Relaxed structures from a DFT study of an O vacancy near the interface of monoclinic ZrO2(001) on amorphous SiO2

They can include metastable forms and reference structures, such as a clean host or a free molecule. Learned potentials proposed many of the starting structures, and made any amorphous part.

A periodic cell (O177Si39Zr50, charge -1, net moment 1 μB), relaxed in r2SCAN:
266
Lattice="11.5549 0 0 0.1303 11.6515 0 0 0 26.6745" pbc="T T T"
O 10.611 1.846 0.105
O 0.563 4.119 0.051
O 2.907 8.706 0.089
O 8.036 8.907 0.118
O 3.492 11.413 0.051
O 1.184 6.803 0.192
O 6.237 4.199 0.303
O 2.803 2.295 0.482
O 9.763 5.35 0.538
O 0.605 9.388 0.491
O 7.508 0.263 0.631
Zr 5.731 11.483 0.722
O 5.484 7.086 0.777
Zr 3.558 6.828 1.009
Zr 10.098 9.08 0.999
Zr 0.814 2.249 1.246
Zr 7.85 4.52 1.242
Zr 9.198 0.784 1.411
Zr 4.793 3.215 1.395
Zr 0.162 5.632 1.599
Zr 2.453 10.182 1.554
Zr 6.887 8.036 1.691
O 1.225 0.321 1.778
O 8.405 2.708 1.815
O 3.683 4.92 1.765
O 5.97 9.812 1.935
O 10.761 7.421 2.027
O 5.53 1.46 2.363
O 10.215 10.777 2.41
O 7.821 6.209 2.468
O 0.93 3.81 2.559
O 3.339 8.445 2.585
O 8.713 8.719 2.749
O 3.945 11.057 2.742
O 10.92 1.752 2.76
O 6.364 4.036 2.838
O 1.765 6.321 2.808
O 3.56 2.861 3.224
O 10.426 5.158 3.241
O 8.201 0.554 3.305
O 1.266 9.816 3.263
O 5.939 7.623 3.518
Zr 0.234 0.003 3.685
Zr 7.217 2.313 3.728
Zr 2.666 4.638 3.737
Zr 9.592 7.026 3.753
Zr 4.904 9.421 3.807
Zr 4.031 1.052 4.04
Zr 8.76 10.383 4.133
Zr 10.959 3.38 4.18
Zr 6.391 5.727 4.197
Zr 1.818 8.011 4.154
O 1.966 0.779 4.43
O 8.947 3.048 4.543
O 4.382 5.394 4.514
O 6.748 10.061 4.527
O 11.345 7.593 4.604
O 5.912 1.359 5.047
O 1.318 3.66 5.128
O 8.298 5.973 5.129
O 10.66 10.637 5.063
O 3.692 8.264 5.187
O 4.382 10.868 5.334
O 11.261 1.478 5.375
O 6.682 3.815 5.427
O 2.1 6.105 5.442
O 9.056 8.459 5.428
O 3.623 2.094 5.916
O 1.405 9.058 5.936
O 10.585 4.439 5.985
O 8.376 11.361 5.979
O 6.017 6.655 6.092
Zr 1.626 1.725 6.334
Zr 8.554 4.098 6.397
Zr 3.97 6.39 6.428
Zr 10.977 8.679 6.394
Zr 6.333 10.952 6.37
Zr 9.987 0.417 6.736
Zr 5.368 2.748 6.742
Zr 0.791 5.093 6.817
Zr 7.76 7.432 6.838
Zr 3.21 9.714 6.765
O 2.22 11.54 7.104
O 9.072 2.27 7.19
O 4.431 4.561 7.2
O 11.446 6.907 7.295
O 6.252 1.059 7.715
O 10.968 10.364 7.674
O 1.657 3.376 7.755
O 8.636 5.707 7.825
O 4.019 7.988 7.835
O 0.126 1.277 8.004
O 7.084 3.651 8.045
O 4.877 10.574 8.001
O 2.469 5.936 8.094
O 9.458 8.239 8.095
O 2.009 9.348 8.531
O 8.902 0.099 8.573
O 4.279 2.428 8.575
O 11.22 4.726 8.67
O 6.734 7.115 8.723
Zr 1.12 11.178 8.931
Zr 7.973 1.891 8.955
Zr 3.354 4.226 9.03
Zr 5.719 8.868 9.006
Zr 10.322 6.561 9.136
Zr 4.761 0.594 9.331
Zr 0.158 2.905 9.416
Zr 9.43 9.922 9.374
Zr 7.162 5.258 9.473
Zr 2.514 7.612 9.492
O 2.744 0.206 9.751
O 7.453 9.59 9.803
O 5.148 4.927 9.926
O 9.718 2.428 9.964
O 0.537 7.146 9.992
O 11.319 10.2 10.246
O 6.645 0.842 10.324
O 2.022 3.185 10.364
O 9.018 5.426 10.476
O 4.43 7.78 10.472
O 0.474 0.979 10.611
O 7.397 3.321 10.596
O 5.185 10.321 10.6
O 2.857 5.616 10.699
O 9.768 7.96 10.818
O 4.352 1.643 11.128
O 2.109 8.959 11.153
O 9.022 11.054 11.196
O 11.334 3.911 11.326
Zr 2.331 1.209 11.596
O 6.753 6.186 11.6
Zr 9.284 3.657 11.665
Zr 4.742 5.976 11.698
Zr 7.112 10.541 11.688
Zr 6.175 2.222 11.85
Zr 0.108 8.339 11.772
Zr 10.813 11.641 11.884
Zr 3.857 9.558 11.964
Zr 1.564 4.629 12.09
Zr 8.485 7.092 12.455
O 7.6 8.832 12.468
O 3.065 11.257 12.464
O 5.028 3.869 12.577
O 1.48 6.96 12.621
O 11.061 9.931 12.769
O 9.694 1.664 12.917
O 2.558 2.912 12.931
O 7.25 0.69 12.97
O 7.662 3.105 13.13
O 4.006 7.817 13.107
O 0.682 0.642 13.227
O 9.444 4.977 13.179
O 5.507 10.601 13.179
O 3.306 5.472 13.35
O 10.577 7.131 13.282
Si 4.021 3.1 13.614
O 4.777 1.591 13.697
Si 8.287 1.73 13.731
O 0.49 4.85 13.728
Si 2.721 6.96 13.653
Si 10.68 5.637 14.014
Si 5.042 0.044 14.316
O 1.574 9.887 14.331
O 8.17 7 14.469
Si 0.82 11.364 14.534
O 3.925 3.57 15.116
O 2.267 7.462 15.137
O 3.942 11.105 15.149
O 10.868 11.109 15.133
O 8.204 1.701 15.361
O 6.133 0.254 15.483
O 10.495 5.416 15.617
Si 1.594 8.863 15.604
O 9.035 9.206 15.663
O 1.515 0.374 15.789
Si 8.332 7.739 15.873
O 11.605 8.738 16.061
Si 10.431 9.874 16.097
Si 6.892 1.398 16.313
Si 2.911 11.183 16.369
O 5.993 2.748 16.536
O 6.877 7.905 16.542
Si 4.6 3.599 16.565
O 2.457 9.656 16.743
O 4.769 5.168 16.901
Si 10.377 5.91 17.145
O 9.173 6.984 17.072
O 3.494 2.956 17.547
O 3.416 0.292 17.636
O 0.216 6.594 17.609
O 10.315 10.459 17.587
O 4.647 7.753 17.732
O 7.221 0.781 17.775
Si 6.152 8.378 17.885
Si 4.246 6.202 18.037
O 6.372 9.972 17.97
O 10.127 4.757 18.304
O 2.668 6.077 18.278
Si 3.073 1.674 18.417
O 1.499 1.678 18.754
Si 7.074 11.18 18.792
Si 1.219 6.459 18.86
Si 10.128 10.73 19.153
O 6.706 7.773 19.301
O 5.037 5.729 19.364
O 8.524 10.812 19.446
O 10.779 0.439 19.538
O 3.993 1.741 19.728
O 1.302 7.848 19.663
Si 10.815 4.45 19.773
O 0.642 5.302 19.836
Si 0.381 1.499 19.918
O 5.987 11.496 19.949
O 11.169 2.906 20.05
O 10.828 9.536 20.005
Si 6.206 6.499 20.162
O 7.452 5.516 20.4
O 1.824 10.253 20.503
Si 0.724 9.049 20.552
Si 4.837 0.815 20.739
O 9.86 4.879 21.012
O 1.18 1.026 21.271
O 3.687 0.022 21.605
O 5.84 1.775 21.553
Si 8.388 5.043 21.631
O 5.541 6.887 21.598
Si 2.211 11.358 21.645
O 5.279 4.265 22.068
O 0.569 8.593 22.102
O 7.791 3.618 22.197
Si 6.28 3.044 22.432
Si 5.097 5.761 22.679
O 8.361 6.211 22.777
O 1.741 10.712 23.078
O 3.6 5.884 23.205
Si 0.77 9.433 23.473
O 6.092 2.505 23.953
O 6.072 5.886 23.965
O 10.89 9.915 24.015
Si 7.475 6.649 24.085
O 7.218 8.221 24.327
O 10.217 0.704 24.397
O 1.728 4.713 24.41
O 11.355 2.995 24.475
O 3.567 1.451 24.629
Si 3.24 5.202 24.644
O 1.365 8.489 24.64
O 8.381 10.478 24.556
O 10.806 5.518 24.812
Si 9.906 10.858 24.869
Si 4.84 2.45 24.961
O 4.174 3.915 24.991
Si 0.35 4.38 25.121
Si 11.205 1.613 25.262
O 8.242 6.064 25.392
Si 7.374 9.48 25.365
O 1.149 1.042 25.679
O 3.468 6.235 25.808
Si 9.797 6.254 25.841
O 6.036 10.259 25.789
Si 2.779 1.089 26.01
O 10.237 7.77 26.052
Si 1.405 8.289 26.245
O 5.275 1.853 26.416
O 10.065 10.851 26.483

A periodic cell (O177Si39Zr50, charge -2), relaxed in r2SCAN:
266
Lattice="11.5549 0 0 0.1303 11.6515 0 0 0 26.6745" pbc="T T T"
O 3.497 11.412 0.044
O 10.621 1.842 0.101
O 0.563 4.12 0.052
O 2.904 8.703 0.092
O 8.035 8.903 0.12
O 1.177 6.802 0.181
O 6.245 4.204 0.298
O 2.797 2.296 0.466
O 9.764 5.353 0.533
O 0.601 9.39 0.487
O 7.507 0.26 0.632
Zr 5.726 11.48 0.747
O 5.475 7.087 0.799
Zr 3.548 6.829 1.03
Zr 10.097 9.081 1.006
Zr 7.854 4.523 1.246
Zr 0.817 2.25 1.251
Zr 9.195 0.786 1.412
Zr 4.803 3.217 1.4
Zr 0.164 5.635 1.606
Zr 2.46 10.183 1.563
Zr 6.886 8.036 1.708
O 1.232 0.326 1.77
O 8.415 2.712 1.808
O 3.686 4.913 1.756
O 5.979 9.812 1.943
O 10.76 7.421 2.021
O 5.538 1.456 2.359
O 10.216 10.777 2.402
O 7.825 6.208 2.467
O 0.93 3.81 2.558
O 3.35 8.446 2.589
O 8.717 8.72 2.75
O 3.955 11.061 2.73
O 10.923 1.751 2.758
O 6.366 4.03 2.834
O 1.78 6.322 2.791
O 3.561 2.857 3.214
O 10.43 5.16 3.239
O 8.211 0.563 3.3
O 1.266 9.82 3.251
O 5.957 7.626 3.539
Zr 0.239 0.003 3.684
Zr 7.224 2.314 3.735
Zr 2.666 4.632 3.736
Zr 9.596 7.03 3.764
Zr 4.913 9.418 3.838
Zr 4.039 1.046 4.041
Zr 8.767 10.387 4.141
Zr 10.961 3.379 4.185
Zr 6.394 5.723 4.208
Zr 1.837 8.016 4.165
O 1.968 0.779 4.425
O 8.95 3.053 4.543
O 4.382 5.382 4.506
O 6.762 10.084 4.52
O 11.352 7.594 4.598
O 5.914 1.374 5.043
O 1.32 3.653 5.124
O 8.305 5.98 5.124
O 10.672 10.642 5.056
O 3.707 8.225 5.196
O 4.379 10.901 5.328
O 11.262 1.484 5.373
O 6.688 3.818 5.429
O 2.093 6.093 5.428
O 9.067 8.472 5.426
O 3.624 2.098 5.913
O 1.418 9.054 5.931
O 10.587 4.443 5.98
O 8.384 11.374 5.971
O 6.014 6.625 6.094
Zr 1.631 1.712 6.336
Zr 8.556 4.114 6.401
Zr 3.967 6.378 6.425
Zr 10.995 8.675 6.397
Zr 6.336 10.916 6.385
Zr 9.988 0.423 6.733
Zr 5.37 2.741 6.741
Zr 0.798 5.085 6.814
Zr 7.742 7.474 6.843
Zr 3.249 9.708 6.758
O 2.221 11.536 7.103
O 9.078 2.283 7.196
O 4.432 4.549 7.202
O 11.459 6.897 7.29
O 6.256 1.058 7.716
O 10.963 10.368 7.657
O 1.66 3.366 7.755
O 8.639 5.715 7.824
O 4.008 7.964 7.849
O 0.125 1.272 8.004
O 7.084 3.656 8.044
O 4.837 10.598 8.012
O 2.465 5.922 8.091
O 9.487 8.221 8.106
O 1.993 9.334 8.518
O 8.899 0.108 8.573
O 4.279 2.424 8.575
O 11.217 4.713 8.664
O 6.725 7.121 8.706
Zr 1.12 11.161 8.921
Zr 7.971 1.895 8.952
Zr 3.356 4.218 9.025
Zr 5.726 8.89 8.96
Zr 10.326 6.553 9.133
Zr 4.774 0.591 9.334
Zr 0.159 2.897 9.41
Zr 9.387 9.919 9.354
Zr 7.165 5.268 9.458
Zr 2.519 7.614 9.482
O 2.741 0.199 9.757
O 5.152 4.932 9.925
O 7.462 9.528 9.889
O 9.719 2.424 9.973
O 0.541 7.143 9.99
O 11.293 10.192 10.229
O 6.654 0.84 10.332
O 2.02 3.179 10.365
O 9.015 5.412 10.467
O 4.428 7.776 10.488
O 0.473 0.972 10.605
O 7.392 3.324 10.593
O 5.188 10.328 10.593
O 2.857 5.609 10.695
O 9.768 7.933 10.841
O 4.353 1.647 11.134
O 2.102 8.975 11.14
O 9.012 11.067 11.196
O 11.337 3.916 11.325
Zr 2.33 1.204 11.586
O 6.759 6.209 11.602
Zr 9.284 3.662 11.655
Zr 4.746 5.993 11.68
Zr 7.115 10.525 11.705
Zr 6.178 2.222 11.845
Zr 0.103 8.342 11.759
Zr 3.85 9.566 11.945
Zr 10.804 11.64 11.863
Zr 1.566 4.63 12.079
Zr 8.49 7.099 12.464
O 7.647 8.852 12.549
O 3.068 11.264 12.477
O 5.034 3.868 12.582
O 1.48 6.97 12.612
O 11.07 9.939 12.764
O 9.696 1.661 12.922
O 2.556 2.915 12.928
O 7.244 0.694 12.982
O 7.668 3.111 13.129
O 3.997 7.847 13.12
O 0.673 0.644 13.222
O 9.457 4.982 13.175
O 5.504 10.595 13.185
O 3.314 5.487 13.342
O 10.583 7.145 13.309
Si 4.02 3.1 13.605
Si 2.72 6.97 13.645
O 4.772 1.59 13.706
Si 8.288 1.733 13.727
O 0.503 4.86 13.73
Si 10.69 5.642 14.013
Si 5.035 0.043 14.313
O 1.567 9.883 14.331
O 8.171 6.97 14.491
Si 0.807 11.357 14.519
O 3.916 3.57 15.111
O 2.257 7.455 15.137
O 10.858 11.1 15.132
O 3.939 11.103 15.155
O 8.198 1.707 15.361
O 6.124 0.252 15.487
O 10.503 5.409 15.62
Si 1.588 8.857 15.6
O 9.029 9.194 15.681
O 1.5 0.368 15.782
Si 8.331 7.723 15.881
O 11.601 8.732 16.068
Si 10.426 9.867 16.096
Si 6.885 1.399 16.306
Si 2.896 11.18 16.361
O 5.984 2.748 16.539
Si 4.591 3.599 16.556
O 6.876 7.895 16.555
O 2.448 9.652 16.743
O 4.761 5.169 16.897
Si 10.377 5.902 17.144
O 9.17 6.971 17.087
O 3.487 2.959 17.545
O 3.395 0.291 17.633
O 0.211 6.591 17.619
O 10.316 10.46 17.587
O 4.641 7.754 17.736
O 7.218 0.784 17.772
Si 6.147 8.379 17.889
Si 4.242 6.201 18.034
O 6.368 9.973 17.971
O 10.131 4.745 18.305
O 2.665 6.076 18.285
Si 3.063 1.676 18.41
O 1.489 1.69 18.754
Si 7.072 11.184 18.787
Si 1.216 6.456 18.865
Si 10.126 10.729 19.151
O 6.696 7.781 19.31
O 5.037 5.728 19.36
O 8.522 10.813 19.443
O 10.777 0.438 19.541
O 3.984 1.739 19.721
O 1.3 7.843 19.672
Si 10.812 4.448 19.777
O 0.641 5.296 19.841
Si 0.377 1.5 19.92
O 5.987 11.501 19.946
O 10.826 9.535 20.004
O 11.161 2.903 20.063
Si 6.198 6.501 20.164
O 7.447 5.52 20.397
O 1.822 10.254 20.5
Si 0.722 9.049 20.554
Si 4.834 0.82 20.733
O 9.854 4.883 21.01
O 1.182 1.026 21.269
O 5.834 1.785 21.543
O 3.687 0.021 21.599
Si 8.382 5.05 21.631
O 5.53 6.888 21.597
Si 2.211 11.357 21.643
O 5.272 4.27 22.067
O 0.567 8.595 22.103
O 7.784 3.625 22.194
Si 6.273 3.049 22.433
Si 5.092 5.764 22.685
O 8.356 6.223 22.769
O 1.744 10.711 23.073
O 3.596 5.894 23.211
Si 0.768 9.436 23.477
O 6.09 2.502 23.948
O 6.075 5.888 23.961
O 10.886 9.924 24.003
Si 7.476 6.658 24.086
O 7.211 8.226 24.328
O 10.211 0.708 24.395
O 1.728 4.717 24.411
O 11.363 2.992 24.474
O 3.571 1.45 24.624
O 1.365 8.495 24.64
O 8.378 10.476 24.554
Si 3.239 5.207 24.654
O 10.805 5.515 24.807
Si 9.902 10.861 24.869
Si 4.84 2.45 24.965
O 4.178 3.918 24.972
Si 0.35 4.379 25.125
Si 11.21 1.608 25.26
O 8.248 6.066 25.382
Si 7.37 9.484 25.376
O 1.153 1.021 25.653
O 3.472 6.236 25.816
Si 9.802 6.259 25.84
O 6.032 10.261 25.794
Si 2.778 1.083 26.004
O 10.237 7.776 26.041
Si 1.403 8.291 26.249
O 5.277 1.859 26.416
O 10.065 10.851 26.477

A periodic cell (O177Si39Zr50, charge +2), relaxed in HSE06:
266
Lattice="11.5549 0 0 0.1303 11.6515 0 0 0 26.6745" pbc="T T T"
O 0.55 4.125 0.085
O 2.897 8.728 0.12
O 8.048 8.919 0.14
O 3.479 11.436 0.105
O 10.591 1.853 0.152
O 1.202 6.823 0.248
O 6.237 4.205 0.356
O 0.602 9.394 0.528
O 2.81 2.313 0.552
O 9.744 5.355 0.565
O 7.508 0.305 0.663
O 5.5 7.165 0.745
Zr 5.754 11.508 0.69
Zr 3.592 6.859 0.962
Zr 10.1 9.087 0.991
Zr 0.805 2.261 1.256
Zr 7.845 4.532 1.266
Zr 9.199 0.784 1.431
Zr 4.768 3.244 1.4
Zr 0.159 5.64 1.598
Zr 2.428 10.202 1.564
Zr 6.893 8.071 1.685
O 1.204 0.329 1.825
O 3.703 4.984 1.826
O 8.374 2.708 1.872
O 6.016 9.864 2.011
O 10.748 7.422 2.056
O 5.504 1.517 2.401
O 7.809 6.238 2.49
O 10.196 10.801 2.454
O 0.928 3.827 2.579
O 3.315 8.473 2.614
O 10.918 1.768 2.785
O 8.713 8.734 2.777
O 3.924 11.067 2.773
O 6.377 4.079 2.87
O 1.718 6.333 2.871
O 3.545 2.903 3.243
O 8.143 0.523 3.349
O 10.421 5.16 3.262
O 1.261 9.836 3.308
O 5.886 7.623 3.476
Zr 0.206 0.009 3.687
Zr 7.221 2.341 3.687
Zr 2.665 4.684 3.74
Zr 9.612 7.024 3.722
Zr 4.884 9.437 3.769
Zr 3.962 1.094 4.006
Zr 8.727 10.369 4.143
Zr 10.974 3.391 4.18
Zr 6.371 5.77 4.183
Zr 1.8 8.024 4.151
O 1.952 0.811 4.442
O 8.954 3.026 4.546
O 4.396 5.415 4.573
O 11.341 7.628 4.615
O 6.716 9.935 4.719
O 5.891 1.328 5.053
O 1.317 3.681 5.145
O 10.585 10.637 5.086
O 8.294 5.926 5.15
O 3.683 8.336 5.211
O 4.393 10.86 5.337
O 11.266 1.455 5.391
O 6.681 3.784 5.429
O 9.041 8.395 5.442
O 2.124 6.135 5.475
O 3.636 2.104 5.923
O 10.589 4.409 6.001
O 1.397 9.068 5.962
O 8.319 11.342 6.027
O 6.054 6.796 6.071
Zr 6.283 11.296 6.209
Zr 1.623 1.75 6.33
Zr 8.572 4.006 6.372
Zr 3.977 6.431 6.43
Zr 10.968 8.677 6.391
Zr 9.998 0.397 6.757
Zr 5.332 2.848 6.769
Zr 0.787 5.101 6.826
Zr 7.907 7.217 6.784
Zr 3.153 9.73 6.772
O 2.255 11.55 7.104
O 9.053 2.216 7.179
O 4.462 4.633 7.238
O 11.412 6.914 7.294
O 6.219 1.138 7.699
O 10.978 10.348 7.685
O 1.661 3.396 7.755
O 8.674 5.658 7.789
O 4.062 8.028 7.839
O 5.167 10.425 7.845
O 0.139 1.272 7.988
O 7.114 3.66 8.049
O 2.481 5.968 8.098
O 9.4 8.242 8.058
O 2.065 9.377 8.548
O 8.921 0.089 8.576
O 4.283 2.467 8.584
O 6.761 7.151 8.638
O 11.253 4.751 8.675
Zr 1.123 11.203 8.935
Zr 7.994 1.89 8.964
Zr 3.339 4.261 9.052
Zr 10.333 6.563 9.146
Zr 5.642 8.793 9.137
Zr 4.75 0.622 9.324
Zr 0.165 2.922 9.424
Zr 9.46 9.908 9.395
Zr 7.145 5.249 9.498
Zr 2.488 7.615 9.523
O 7.422 9.641 9.63
O 2.771 0.215 9.702
O 9.722 2.447 9.925
O 5.149 4.938 9.93
O 0.542 7.156 9.983
O 11.347 10.23 10.235
O 6.634 0.848 10.287
O 2.026 3.208 10.356
O 9.011 5.42 10.425
O 4.441 7.794 10.478
O 0.501 0.984 10.591
O 7.404 3.318 10.58
O 5.158 10.298 10.572
O 2.878 5.633 10.707
O 9.791 7.972 10.771
O 4.366 1.629 11.075
O 2.127 8.907 11.172
O 9.03 11.002 11.171
O 11.331 3.895 11.299
Zr 2.343 1.21 11.584
O 6.748 6.164 11.563
Zr 7.108 10.558 11.632
Zr 9.29 3.647 11.657
Zr 4.744 5.921 11.742
Zr 6.181 2.217 11.847
Zr 0.112 8.311 11.794
Zr 10.834 11.622 11.881
Zr 3.866 9.541 12.004
Zr 1.557 4.618 12.109
O 7.519 8.804 12.301
O 3.063 11.239 12.388
Zr 8.465 7.097 12.468
O 5.029 3.863 12.559
O 1.47 6.911 12.626
O 11.052 9.907 12.732
O 7.259 0.683 12.91
O 9.689 1.649 12.86
O 2.573 2.895 12.903
O 7.674 3.081 13.09
O 9.405 4.991 13.136
O 4.012 7.742 13.061
O 5.515 10.61 13.129
O 0.692 0.602 13.188
O 10.558 7.11 13.235
O 3.289 5.424 13.349
O 4.798 1.588 13.628
Si 4.025 3.092 13.616
Si 8.296 1.708 13.708
O 0.437 4.81 13.682
Si 2.719 6.922 13.656
Si 10.647 5.621 13.999
Si 5.064 0.049 14.29
O 1.59 9.868 14.292
O 8.146 7.062 14.423
Si 0.836 11.342 14.521
O 3.939 3.527 15.115
O 2.289 7.461 15.116
O 3.948 11.124 15.091
O 10.886 11.085 15.104
O 8.213 1.687 15.324
O 6.156 0.267 15.434
O 10.482 5.412 15.588
Si 1.623 8.865 15.591
O 9.073 9.187 15.643
O 1.534 0.367 15.747
Si 8.329 7.75 15.873
O 11.642 8.742 16.048
Si 10.457 9.865 16.101
Si 6.906 1.395 16.305
Si 2.938 11.195 16.34
O 6.014 2.747 16.509
O 6.877 7.934 16.522
Si 4.616 3.591 16.576
O 2.503 9.664 16.698
O 4.756 5.164 16.88
O 9.152 6.944 17.032
Si 10.365 5.883 17.137
O 3.438 0.308 17.592
O 3.522 2.949 17.558
O 0.195 6.578 17.596
O 10.334 10.444 17.58
O 7.217 0.758 17.749
O 4.651 7.737 17.709
Si 6.147 8.37 17.883
Si 4.232 6.195 18.027
O 6.363 9.96 17.984
O 10.117 4.725 18.278
O 2.651 6.09 18.255
Si 3.085 1.665 18.419
O 1.512 1.655 18.744
Si 7.078 11.169 18.792
Si 1.2 6.441 18.853
Si 10.136 10.719 19.149
O 5.02 5.715 19.348
O 6.704 7.741 19.281
O 8.534 10.806 19.422
O 10.793 0.422 19.52
O 3.998 1.707 19.729
O 1.265 7.813 19.683
Si 10.805 4.418 19.752
O 0.628 5.271 19.809
Si 0.391 1.48 19.905
O 11.174 2.881 20.032
O 10.821 9.525 20.008
O 6.01 11.501 19.956
Si 6.19 6.478 20.147
O 7.427 5.491 20.405
O 1.822 10.207 20.524
Si 0.705 9.023 20.566
Si 4.837 0.789 20.747
O 9.842 4.846 20.985
O 1.185 0.996 21.257
O 5.813 1.752 21.589
Si 8.379 5.016 21.616
O 5.521 6.87 21.581
Si 2.21 11.33 21.639
O 3.816 11.641 21.605
O 5.276 4.25 22.101
O 0.532 8.588 22.126
O 7.783 3.599 22.205
Si 6.276 3.025 22.439
Si 5.097 5.756 22.672
O 8.363 6.184 22.772
O 1.732 10.705 23.087
O 3.602 5.863 23.222
Si 0.764 9.434 23.48
O 6.087 2.499 23.976
O 6.064 5.918 23.963
Si 7.483 6.646 24.064
O 10.899 9.916 24.075
O 7.248 8.222 24.339
O 10.225 0.711 24.445
O 11.326 3.013 24.518
O 1.741 4.687 24.455
Si 3.252 5.186 24.65
O 8.382 10.497 24.593
O 3.557 1.463 24.678
O 1.355 8.496 24.669
O 10.831 5.545 24.856
Si 9.91 10.867 24.894
Si 4.843 2.451 24.975
O 4.183 3.915 25.065
Si 0.352 4.387 25.144
Si 11.189 1.637 25.301
O 8.246 6.074 25.389
Si 7.389 9.473 25.368
O 1.142 1.115 25.776
O 3.463 6.225 25.823
O 6.056 10.25 25.839
Si 9.787 6.253 25.856
Si 2.784 1.119 26.059
O 10.239 7.762 26.117
Si 1.399 8.3 26.262
O 5.264 1.855 26.449
O 10.049 10.861 26.525
